Relaxed point defects in Hg2Cd2ZnTe5 (I-4m2)

Each is one defect in a periodic cell, named by the atoms that it adds and removes. Nearby atoms may have rearranged, and its site needn't be the most stable one. Unless it was free, the lattice is the bulk crystal's, which may come from another functional.

One interstitial O atom (Cd16Hg16OTe40Zn8), relaxed in r2SCAN+rVV10 with the lattice free:
81
Lattice="-9.0973 -0.0001 0.0283 0 -9.0696 -0.0001 -0.101 0.0002 32.3665" pbc="T T T"
Zn -4.539 -9.059 0.019
Zn -9.077 -9.049 0.026
Zn -9.077 -4.531 0.026
Zn -4.54 -4.522 0.019
Te -4.535 -6.79 1.434
Te -9.056 -2.255 1.426
Te -4.556 -2.256 1.437
Te -9.082 -6.79 1.452
Cd -2.241 -2.255 3.031
Cd -6.802 -6.791 3.109
Cd -2.262 -6.789 3.098
Cd -6.817 -2.256 3.143
Te -2.208 -4.497 4.718
Te -2.209 -0.013 4.717
Te -6.784 -9.046 4.789
Te -6.787 -4.536 4.789
Hg -4.456 -4.435 6.394
Hg -4.454 -0.075 6.397
Hg -9.054 -9.025 6.462
Hg -9.054 -4.55 6.466
Te -4.345 -6.79 7.98
Te -0.148 -6.789 8.122
Te -9.046 -2.252 8.113
Te -4.638 -2.256 8.139
Hg -6.749 -6.791 9.304
Hg -2.283 -2.258 9.617
Hg -2.397 -6.792 10.045
Hg -6.915 -2.254 9.986
Te -6.687 -8.888 11.295
Te -6.683 -4.691 11.293
Te -2.243 -4.424 11.499
Te -2.246 -0.089 11.5
Cd -8.927 -8.892 12.953
Cd -8.922 -4.685 12.951
Cd -4.537 -4.494 13.137
Cd -4.54 -0.014 13.138
Te -8.805 -2.254 14.404
O -1.62 -2.264 14.635
Te -4.647 -6.788 14.783
Te -0.092 -6.787 14.774
Te -4.926 -2.254 14.788
Zn -6.923 -6.789 16.205
Zn -2.4 -6.788 16.206
Zn -2.66 -2.254 16.197
Zn -7.038 -2.255 16.387
Te -2.39 -9.067 17.602
Te -2.391 -4.511 17.605
Te -6.956 -9.025 17.694
Te -6.956 -4.554 17.695
Cd -4.633 -9.046 19.307
Cd -0.148 -9.049 19.314
Cd -4.635 -4.534 19.309
Cd -0.149 -4.53 19.316
Te -4.665 -6.79 20.981
Te -0.164 -6.79 20.978
Te -4.667 -2.254 20.957
Te -0.11 -2.254 20.961
Hg -6.958 -6.79 22.621
Hg -2.392 -2.255 22.613
Hg -2.419 -6.79 22.688
Hg -6.926 -2.255 22.658
Te -6.93 -9.049 24.311
Te -6.93 -4.53 24.311
Te -2.383 -4.503 24.313
Te -2.384 -0.006 24.313
Hg -4.657 -9.062 25.974
Hg -0.096 -9.06 25.957
Hg -4.656 -4.518 25.972
Hg -0.095 -4.52 25.958
Te -4.644 -6.789 27.642
Te -0.106 -6.79 27.631
Te -0.101 -2.255 27.637
Te -4.656 -2.256 27.654
Cd -6.917 -6.79 29.292
Cd -2.372 -6.79 29.3
Cd -6.924 -2.255 29.316
Cd -2.373 -2.255 29.295
Te -2.367 -9.059 30.971
Te -6.912 -9.05 30.973
Te -6.912 -4.531 30.973
Te -2.367 -4.521 30.971
